Relaxed structures from a DFT study of the reaction Mg(C5H5)2(g) + NH2* → NH(MgC5H5)* + C5H6(g) (exchange with a surface group; the two bonds swap partners) at a surface Al atom on otherwise H-covered AlN(0001)

They can include metastable forms and reference structures, such as a clean host or a free molecule. Learned potentials proposed many of the starting structures, and made any amorphous part.

A slab (Al48B3F9H19N49), relaxed in r2SCAN+rVV10 with the first 45 atoms held:
128
Lattice="10.7519 0 0 -5.3759 9.3114 0 0 0 30" pbc="T T F"
F 3.006 1.156 6
F 8.248 2.026 6
F -0.502 3.026 6
F -2.37 4.259 6
F 2.872 5.129 6
F 4.874 6.13 6
F 3.006 7.363 6
F -2.504 8.233 6
F -0.502 9.234 6
B 3.584 0 6.457
B -1.792 3.104 6.457
B 3.584 6.208 6.457
H 8.96 0 6.987
H 0.896 1.552 6.987
H 6.272 1.552 6.987
H 3.584 3.104 6.987
H 0.896 4.656 6.987
H 6.272 4.656 6.987
H -1.792 6.208 6.987
H -4.48 7.76 6.987
H 0.896 7.76 6.987
N 3.584 0 7.997
N 8.96 0 7.997
N 0.896 1.552 7.997
N 6.272 1.552 7.997
N -1.792 3.104 7.997
N 3.584 3.104 7.997
N 0.896 4.656 7.997
N 6.272 4.656 7.997
N -1.792 6.208 7.997
N 3.584 6.208 7.997
N -4.48 7.76 7.997
N 0.896 7.76 7.997
Al 1.792 0 8.585
Al 7.168 0 8.585
Al -0.896 1.552 8.585
Al 4.48 1.552 8.585
Al 1.792 3.104 8.585
Al 7.168 3.104 8.585
Al -0.896 4.656 8.585
Al 4.48 4.656 8.585
Al -3.584 6.208 8.585
Al 1.792 6.208 8.585
Al -0.896 7.76 8.585
Al 4.48 7.76 8.585
N 7.17 0 10.469
N 9.858 1.54 10.478
N 4.482 1.553 10.473
N 1.788 3.104 10.458
N 7.166 3.094 10.47
N -0.897 4.659 10.475
N 4.485 4.65 10.468
N -3.582 6.217 10.455
N 1.78 6.21 10.464
N -0.891 7.763 10.478
N 4.482 7.769 10.464
N -3.586 9.309 10.483
Al 3.585 0.004 11.102
Al 6.267 1.547 11.098
Al 0.896 1.551 11.091
Al 3.581 3.1 11.078
Al 8.963 3.096 11.085
Al 0.898 4.66 11.087
Al 6.285 4.657 11.063
Al -1.791 6.215 11.083
Al 3.579 6.217 11.066
Al 0.899 7.759 11.101
Al 6.26 7.76 11.1
Al 3.585 9.302 11.112
N 3.575 3.107 12.946
N 6.307 4.661 12.919
N 3.574 6.214 12.942
N 3.585 0.014 13.029
N 6.258 1.548 12.982
N 0.898 1.554 12.967
N 8.967 3.089 12.997
N 0.898 4.659 12.958
N -1.79 6.223 12.953
N 0.903 7.761 12.978
N 6.248 7.754 12.979
N 3.583 9.292 12.998
Al -0.887 4.683 13.549
Al 4.507 4.667 13.485
Al 9.875 1.512 13.588
Al 4.479 1.604 13.611
Al 1.788 3.112 13.595
Al 7.146 3.103 13.558
Al -3.579 6.214 13.591
Al 1.796 6.205 13.603
Al -0.875 7.744 13.589
Al -3.622 9.303 13.582
Al 1.789 9.31 13.634
Al 4.461 7.728 13.655
N 4.576 4.651 15.298
N -0.919 4.671 15.429
N -3.567 6.219 15.444
N 7.153 0.013 15.495
N -0.872 1.528 15.493
N 1.786 3.124 15.462
N 7.175 3.087 15.452
N 1.777 6.187 15.48
N -0.89 7.773 15.486
N -3.613 9.3 15.47
N 4.432 1.63 15.562
N 4.434 7.68 15.563
Al -1.78 3.094 15.723
Al 3.564 0.016 15.759
Al 3.551 3.295 16.075
Al 0.85 4.652 16.136
Al 6.303 4.672 16.057
Al 3.56 6.037 16.073
Al 0.929 1.568 16.167
Al 6.276 1.554 16.191
Al -1.814 6.215 16.159
Al 6.259 7.72 16.178
Al 0.918 7.759 16.171
Al 3.561 9.279 16.199
N 3.398 4.656 17.535
H 6.192 4.64 17.649
H 1.089 1.582 17.749
H 0.668 4.568 17.711
H -1.799 6.176 17.739
H 8.953 0.059 17.78
H 6.23 1.628 17.775
H -4.422 7.739 17.761
H 0.935 7.731 17.757
H 4.267 4.659 18.075
H 2.626 4.657 18.199

A slab (Al48B3C10F9H29MgN49), relaxed in r2SCAN+rVV10 with the first 45 atoms held:
149
Lattice="10.7519 0 0 -5.3759 9.3114 0 0 0 30" pbc="T T F"
F 3.006 1.156 6
F 8.248 2.026 6
F -0.502 3.026 6
F -2.37 4.259 6
F 2.872 5.129 6
F 4.874 6.13 6
F 3.006 7.363 6
F -2.504 8.233 6
F -0.502 9.234 6
B 3.584 0 6.457
B -1.792 3.104 6.457
B 3.584 6.208 6.457
H 8.96 0 6.987
H 0.896 1.552 6.987
H 6.272 1.552 6.987
H 3.584 3.104 6.987
H 0.896 4.656 6.987
H 6.272 4.656 6.987
H -1.792 6.208 6.987
H -4.48 7.76 6.987
H 0.896 7.76 6.987
N 3.584 0 7.997
N 8.96 0 7.997
N 0.896 1.552 7.997
N 6.272 1.552 7.997
N -1.792 3.104 7.997
N 3.584 3.104 7.997
N 0.896 4.656 7.997
N 6.272 4.656 7.997
N -1.792 6.208 7.997
N 3.584 6.208 7.997
N -4.48 7.76 7.997
N 0.896 7.76 7.997
Al 1.792 0 8.585
Al 7.168 0 8.585
Al -0.896 1.552 8.585
Al 4.48 1.552 8.585
Al 1.792 3.104 8.585
Al 7.168 3.104 8.585
Al -0.896 4.656 8.585
Al 4.48 4.656 8.585
Al -3.584 6.208 8.585
Al 1.792 6.208 8.585
Al -0.896 7.76 8.585
Al 4.48 7.76 8.585
N 1.791 0.001 10.471
N 7.163 0.002 10.463
N -0.889 1.546 10.471
N 4.482 1.554 10.469
N 1.796 3.099 10.462
N 7.159 3.099 10.474
N 4.478 4.648 10.476
N -0.895 4.663 10.473
N -3.583 6.211 10.458
N 1.786 6.212 10.473
N -0.895 7.758 10.468
N 4.484 7.764 10.475
Al 3.587 0.002 11.1
Al 8.955 0.002 11.082
Al 0.902 1.545 11.096
Al 6.259 1.548 11.103
Al 3.589 3.09 11.1
Al 8.96 3.1 11.073
Al 0.9 4.653 11.076
Al 6.273 4.66 11.077
Al -1.79 6.219 11.092
Al 3.583 6.208 11.081
Al -4.473 7.767 11.092
Al 0.885 7.763 11.097
N 0.905 4.649 12.943
N 6.275 4.668 12.944
N 3.591 0.002 12.996
N 8.949 0.005 12.952
N 0.904 1.545 12.974
N 6.255 1.547 12.983
N 3.59 3.082 12.981
N 8.96 3.098 12.975
N -1.793 6.221 12.965
N 3.583 6.208 12.992
N -4.468 7.77 12.965
N 0.88 7.766 12.972
Al 7.14 3.11 13.543
Al -0.882 4.677 13.531
Al 4.497 7.793 13.548
Al 1.806 0 13.628
Al 9.869 1.527 13.563
Al 1.795 3.1 13.597
Al 4.497 4.626 13.55
Al -3.583 6.215 13.6
Al 1.756 6.212 13.553
Al -0.904 7.763 13.643
Al 1.786 9.309 13.61
Al 4.477 1.538 13.669
N 7.162 3.138 15.42
N -0.873 4.649 15.403
N 4.487 4.649 15.441
N 1.781 6.202 15.443
N 4.471 7.778 15.429
N 1.795 0.002 15.504
N 9.851 1.546 15.465
N 1.796 3.108 15.458
N 7.16 6.215 15.458
N -0.903 7.737 15.531
N 1.79 9.309 15.466
N 4.483 1.552 15.589
Al -1.795 3.115 15.72
Al 3.583 6.215 15.68
Al 0.9 1.565 16.115
Al 6.329 1.561 16.147
Al 3.559 3.126 16.135
Al 0.89 4.648 16.107
Al 6.282 4.681 16.133
Al -1.808 6.161 16.142
Al 6.259 7.753 16.13
Al 0.903 7.766 16.168
Al -1.796 9.269 16.213
Al 3.56 9.307 16.165
H 0.913 1.665 17.72
H 6.671 1.723 17.686
H 6.164 4.606 17.72
H 0.864 4.678 17.697
H -1.859 5.772 17.675
H 1.002 7.719 17.748
H 6.11 7.706 17.706
H 3.648 9.284 17.745
N 3.387 3.421 17.989
H 2.329 0.416 18.139
H 2.671 4.143 18.124
C -2.049 9.268 18.279
H 4.252 3.815 18.364
H 4.954 1.555 18.596
H -2.966 7.321 18.918
C 4.429 0.689 18.971
C -2.165 8.029 19.047
Mg 2.664 2.12 19.487
H -0.065 3.39 19.924
C -0.415 9.167 19.923
C -1.176 7.968 19.987
H 5.852 0.07 20.499
C 0.735 2.95 20.502
H 0.186 0.787 20.557
H -1.007 7.151 20.674
C 0.871 1.576 20.833
H 2.009 4.71 20.997
C 1.833 3.646 21.063
C 2.053 1.426 21.602
C 2.653 2.704 21.738
H 2.433 0.499 22.004
H 3.558 2.925 22.284

A slab (Al48B3C10F9H29MgN49), relaxed in r2SCAN+rVV10 with the first 45 atoms held:
149
Lattice="10.7519 0 0 -5.3759 9.3114 0 0 0 30" pbc="T T F"
F 3.006 1.156 6
F 8.248 2.026 6
F -0.502 3.026 6
F -2.37 4.259 6
F 2.872 5.129 6
F 4.874 6.13 6
F 3.006 7.363 6
F -2.504 8.233 6
F -0.502 9.234 6
B 3.584 0 6.457
B -1.792 3.104 6.457
B 3.584 6.208 6.457
H 8.96 0 6.987
H 0.896 1.552 6.987
H 6.272 1.552 6.987
H 3.584 3.104 6.987
H 0.896 4.656 6.987
H 6.272 4.656 6.987
H -1.792 6.208 6.987
H -4.48 7.76 6.987
H 0.896 7.76 6.987
N 3.584 0 7.997
N 8.96 0 7.997
N 0.896 1.552 7.997
N 6.272 1.552 7.997
N -1.792 3.104 7.997
N 3.584 3.104 7.997
N 0.896 4.656 7.997
N 6.272 4.656 7.997
N -1.792 6.208 7.997
N 3.584 6.208 7.997
N -4.48 7.76 7.997
N 0.896 7.76 7.997
Al 1.792 0 8.585
Al 7.168 0 8.585
Al -0.896 1.552 8.585
Al 4.48 1.552 8.585
Al 1.792 3.104 8.585
Al 7.168 3.104 8.585
Al -0.896 4.656 8.585
Al 4.48 4.656 8.585
Al -3.584 6.208 8.585
Al 1.792 6.208 8.585
Al -0.896 7.76 8.585
Al 4.48 7.76 8.585
N 1.79 -0.001 10.469
N 7.164 0.002 10.459
N -0.888 1.55 10.475
N 4.48 1.553 10.47
N 1.794 3.098 10.462
N 7.161 3.1 10.475
N 4.482 4.648 10.471
N -0.898 4.663 10.472
N -3.583 6.211 10.461
N 1.785 6.21 10.473
N -0.895 7.758 10.468
N 4.486 7.766 10.474
Al 8.955 0.003 11.079
Al 0.904 1.541 11.1
Al 6.261 1.549 11.098
Al -1.793 3.104 11.082
Al 3.588 3.095 11.095
Al 0.895 4.651 11.075
Al 6.274 4.659 11.082
Al -1.79 6.219 11.095
Al 3.587 6.207 11.074
Al -4.472 7.767 11.098
Al 0.887 7.764 11.093
Al -1.793 9.31 11.099
N 8.948 0.008 12.947
N 0.894 4.644 12.942
N 0.91 1.536 12.981
N 6.254 1.547 12.974
N 3.587 3.093 12.971
N 8.958 3.104 12.992
N 6.276 4.662 12.953
N -1.789 6.225 12.97
N 3.589 6.206 12.977
N -4.468 7.768 12.975
N 0.887 7.768 12.966
N -1.794 9.309 12.994
Al 1.764 6.205 13.532
Al 4.491 7.791 13.542
Al 7.162 0.003 13.608
Al -0.88 1.527 13.557
Al 4.469 1.542 13.639
Al 1.795 3.102 13.589
Al 7.133 3.102 13.56
Al 4.497 4.631 13.559
Al -0.885 4.687 13.555
Al -3.579 6.21 13.607
Al -0.894 7.768 13.641
Al -3.569 9.3 13.655
N 1.792 3.106 15.449
N 7.157 3.111 15.447
N -0.891 4.664 15.444
N 1.785 6.18 15.403
N 4.455 7.787 15.417
N 7.166 0.011 15.468
N -0.889 1.549 15.453
N 4.462 1.562 15.526
N 4.489 4.657 15.456
N -3.58 6.202 15.461
N -0.871 7.754 15.525
N -3.585 9.293 15.563
Al -1.796 3.11 15.709
Al 3.579 6.22 15.7
Al 0.902 1.57 16.096
Al 6.275 1.551 16.144
Al 3.56 3.122 16.121
Al 0.896 4.65 16.107
Al 0.943 7.746 16.142
Al 8.938 0.004 16.153
Al 6.287 4.675 16.158
Al -1.803 6.209 16.168
Al 6.236 7.709 16.152
Al -1.766 9.284 16.219
H 9.06 0.068 17.734
H 6.321 1.636 17.73
H 0.845 1.754 17.703
H 6.237 4.562 17.74
H 0.902 4.66 17.693
H -1.828 6.104 17.748
H 5.936 7.452 17.684
H 1.292 7.582 17.677
N 3.386 3.294 17.99
H 3.931 1.224 18.172
H 2.925 4.178 18.221
C 3.7 0.157 18.269
H 4.295 3.356 18.45
H -3.946 9.183 18.564
C -2.943 9.076 18.95
H 0.413 9.051 18.985
C -0.639 8.845 19.095
Mg 2.053 2.156 19.272
C -2.63 8.203 19.961
H -0.641 3.338 20.104
C -1.216 8.079 20.066
H 1.418 5.046 20.218
C 0.33 3.128 20.527
C 1.417 4.033 20.597
H -3.355 7.669 20.561
H -0.691 7.49 20.805
C 0.727 1.916 21.148
H 0.115 1.034 21.271
C 2.487 3.382 21.257
H 3.454 3.811 21.48
C 2.064 2.073 21.597
H 2.652 1.329 22.112

A slab (Al48B3C10F9H29MgN49), relaxed in r2SCAN+rVV10 with the first 45 atoms held:
149
Lattice="10.7519 0 0 -5.3759 9.3114 0 0 0 30" pbc="T T F"
F 3.006 1.156 6
F 8.248 2.026 6
F -0.502 3.026 6
F -2.37 4.259 6
F 2.872 5.129 6
F 4.874 6.13 6
F 3.006 7.363 6
F -2.504 8.233 6
F -0.502 9.234 6
B 3.584 0 6.457
B -1.792 3.104 6.457
B 3.584 6.208 6.457
H 8.96 0 6.987
H 0.896 1.552 6.987
H 6.272 1.552 6.987
H 3.584 3.104 6.987
H 0.896 4.656 6.987
H 6.272 4.656 6.987
H -1.792 6.208 6.987
H -4.48 7.76 6.987
H 0.896 7.76 6.987
N 3.584 0 7.997
N 8.96 0 7.997
N 0.896 1.552 7.997
N 6.272 1.552 7.997
N -1.792 3.104 7.997
N 3.584 3.104 7.997
N 0.896 4.656 7.997
N 6.272 4.656 7.997
N -1.792 6.208 7.997
N 3.584 6.208 7.997
N -4.48 7.76 7.997
N 0.896 7.76 7.997
Al 1.792 0 8.585
Al 7.168 0 8.585
Al -0.896 1.552 8.585
Al 4.48 1.552 8.585
Al 1.792 3.104 8.585
Al 7.168 3.104 8.585
Al -0.896 4.656 8.585
Al 4.48 4.656 8.585
Al -3.584 6.208 8.585
Al 1.792 6.208 8.585
Al -0.896 7.76 8.585
Al 4.48 7.76 8.585
N 7.171 0 10.469
N 9.858 1.541 10.478
N 4.482 1.554 10.473
N 1.789 3.103 10.458
N 7.166 3.094 10.47
N -0.897 4.659 10.475
N 4.485 4.65 10.468
N -3.582 6.217 10.455
N 1.78 6.21 10.464
N -0.891 7.763 10.478
N 4.482 7.769 10.464
N -3.586 9.31 10.483
Al 3.586 0.005 11.101
Al 6.267 1.547 11.098
Al 0.896 1.551 11.092
Al 3.581 3.1 11.079
Al 8.963 3.096 11.085
Al 0.898 4.66 11.088
Al 6.285 4.657 11.064
Al -1.791 6.215 11.083
Al 3.579 6.217 11.066
Al 0.899 7.759 11.101
Al 6.26 7.76 11.1
Al 3.586 9.302 11.111
N 3.574 3.106 12.948
N 6.307 4.661 12.92
N 3.575 6.214 12.942
N 3.586 0.015 13.027
N 6.257 1.548 12.982
N 0.898 1.555 12.968
N 8.967 3.089 12.997
N 0.899 4.659 12.959
N -1.789 6.223 12.952
N 0.903 7.761 12.978
N 6.249 7.755 12.979
N 3.584 9.292 12.997
Al -0.887 4.683 13.55
Al 4.506 4.667 13.487
Al 7.165 -0.001 13.631
Al 9.874 1.512 13.589
Al 4.479 1.604 13.613
Al 1.788 3.112 13.597
Al 7.146 3.103 13.559
Al -3.579 6.214 13.59
Al 1.797 6.204 13.602
Al -0.876 7.744 13.587
Al -3.621 9.305 13.581
Al 4.461 7.728 13.654
N 4.575 4.651 15.3
N -0.919 4.671 15.431
N -3.566 6.22 15.444
N 7.155 0.013 15.491
N -0.874 1.527 15.496
N 1.785 3.124 15.465
N 7.175 3.087 15.452
N 1.779 6.186 15.479
N -0.891 7.772 15.482
N -3.612 9.303 15.468
N 4.434 1.63 15.566
N 4.435 7.679 15.562
Al -1.781 3.095 15.727
Al 3.564 0.016 15.765
Al 3.55 3.295 16.079
Al 0.85 4.654 16.137
Al 6.302 4.673 16.056
Al 3.56 6.037 16.077
Al 0.928 1.567 16.169
Al 6.279 1.553 16.191
Al -1.814 6.216 16.162
Al 6.261 7.722 16.172
Al 0.917 7.759 16.16
Al 3.561 9.276 16.199
N 3.396 4.655 17.539
H 6.192 4.638 17.647
H 0.668 4.578 17.714
H -1.798 6.177 17.742
H 0.928 7.737 17.74
H 8.952 0.046 17.784
H 1.08 1.578 17.752
H 6.247 1.618 17.777
H -4.409 7.76 17.751
H 4.262 4.657 18.085
H 2.625 4.661 18.205
H 5.465 6.174 19.342
H 1.138 6.317 19.673
H 1.695 8.943 19.651
H -4.924 8.687 20.163
C 5.406 6.509 20.367
C 1.347 6.927 20.541
C 1.618 8.32 20.53
C 5.628 7.84 20.803
Mg 3.468 7.254 21.435
H 5.035 4.629 21.515
C 5.205 5.696 21.512
C 1.313 6.498 21.893
C 1.75 8.749 21.874
H 7.329 0.448 22.2
H 1.109 5.494 22.236
C 5.567 7.848 22.219
C 5.305 6.525 22.657
C 1.561 7.624 22.716
H 5.703 8.711 22.854
H 5.207 6.204 23.683
H 1.594 7.626 23.796

A slab (Al48B3C5F9H23MgN49), relaxed in r2SCAN+rVV10 with the first 45 atoms held:
138
Lattice="10.7519 0 0 -5.3759 9.3114 0 0 0 30" pbc="T T F"
F 3.006 1.156 6
F 8.248 2.026 6
F -0.502 3.026 6
F -2.37 4.259 6
F 2.872 5.129 6
F 4.874 6.13 6
F 3.006 7.363 6
F -2.504 8.233 6
F -0.502 9.234 6
B 3.584 0 6.457
B -1.792 3.104 6.457
B 3.584 6.208 6.457
H 8.96 0 6.987
H 0.896 1.552 6.987
H 6.272 1.552 6.987
H 3.584 3.104 6.987
H 0.896 4.656 6.987
H 6.272 4.656 6.987
H -1.792 6.208 6.987
H -4.48 7.76 6.987
H 0.896 7.76 6.987
N 3.584 0 7.997
N 8.96 0 7.997
N 0.896 1.552 7.997
N 6.272 1.552 7.997
N -1.792 3.104 7.997
N 3.584 3.104 7.997
N 0.896 4.656 7.997
N 6.272 4.656 7.997
N -1.792 6.208 7.997
N 3.584 6.208 7.997
N -4.48 7.76 7.997
N 0.896 7.76 7.997
Al 1.792 0 8.585
Al 7.168 0 8.585
Al -0.896 1.552 8.585
Al 4.48 1.552 8.585
Al 1.792 3.104 8.585
Al 7.168 3.104 8.585
Al -0.896 4.656 8.585
Al 4.48 4.656 8.585
Al -3.584 6.208 8.585
Al 1.792 6.208 8.585
Al -0.896 7.76 8.585
Al 4.48 7.76 8.585
N 7.17 0 10.47
N 9.858 1.54 10.48
N 4.482 1.552 10.473
N 1.788 3.103 10.457
N 7.166 3.092 10.47
N -0.898 4.659 10.476
N 4.486 4.65 10.466
N -3.582 6.218 10.454
N 1.779 6.211 10.463
N -0.892 7.764 10.479
N 4.483 7.77 10.463
N -3.586 9.309 10.484
Al 3.586 0.005 11.106
Al 0.896 1.549 11.091
Al 6.266 1.546 11.1
Al 3.582 3.099 11.075
Al 8.962 3.095 11.086
Al 0.898 4.66 11.084
Al 6.287 4.657 11.061
Al -1.792 6.217 11.084
Al 3.58 6.218 11.062
Al 0.898 7.761 11.101
Al 6.259 7.76 11.104
Al 3.585 9.3 11.114
N 3.575 3.106 12.939
N 6.312 4.662 12.913
N 3.576 6.216 12.934
N 3.585 0.016 13.036
N 6.255 1.547 12.986
N 0.898 1.551 12.967
N 8.966 3.088 13
N 0.899 4.658 12.955
N -1.789 6.225 12.956
N 0.901 7.763 12.978
N 6.248 7.754 12.985
N 3.581 9.288 13.001
Al -0.887 4.683 13.543
Al 4.508 4.667 13.476
Al 7.164 -0.001 13.638
Al 9.875 1.508 13.586
Al 4.477 1.611 13.622
Al 1.793 3.109 13.587
Al 7.142 3.104 13.559
Al -3.58 6.213 13.595
Al 1.8 6.206 13.59
Al -0.875 7.746 13.593
Al -3.623 9.303 13.587
Al 4.459 7.722 13.665
N 4.588 4.65 15.278
N -0.913 4.668 15.428
N 7.15 0.009 15.503
N -0.873 1.523 15.492
N 1.784 3.123 15.454
N 7.175 3.084 15.452
N -3.562 6.219 15.451
N 1.778 6.187 15.461
N -0.888 7.776 15.496
N -3.614 9.304 15.48
N 4.428 1.64 15.574
N 4.432 7.672 15.573
Al -1.782 3.09 15.711
Al 3.565 0.025 15.765
Al 3.55 3.333 16.115
Al 0.872 4.654 16.074
Al 6.296 4.67 16.06
Al 3.562 6.006 16.107
Al 0.927 1.573 16.158
Al 6.271 1.557 16.195
Al -1.811 6.214 16.159
Al 0.924 7.749 16.161
Al 6.257 7.717 16.184
Al 3.562 9.271 16.203
N 3.296 4.671 17.524
H 1.068 1.657 17.748
H 0.533 4.586 17.657
H 6.207 4.634 17.652
H -1.764 6.156 17.742
H 8.957 0.059 17.786
H 6.239 1.606 17.782
H 0.973 7.634 17.753
H -4.402 7.751 17.767
H 4.168 4.669 18.065
Mg 1.871 4.718 18.976
H -0.619 4.957 20.651
H 0.709 2.624 20.826
C 0.448 4.84 20.78
C 1.148 3.61 20.866
C 1.392 5.893 20.897
H 1.169 6.949 20.884
C 2.526 3.902 21.044
C 2.677 5.311 21.065
H 3.318 3.177 21.163
H 3.604 5.849 21.198
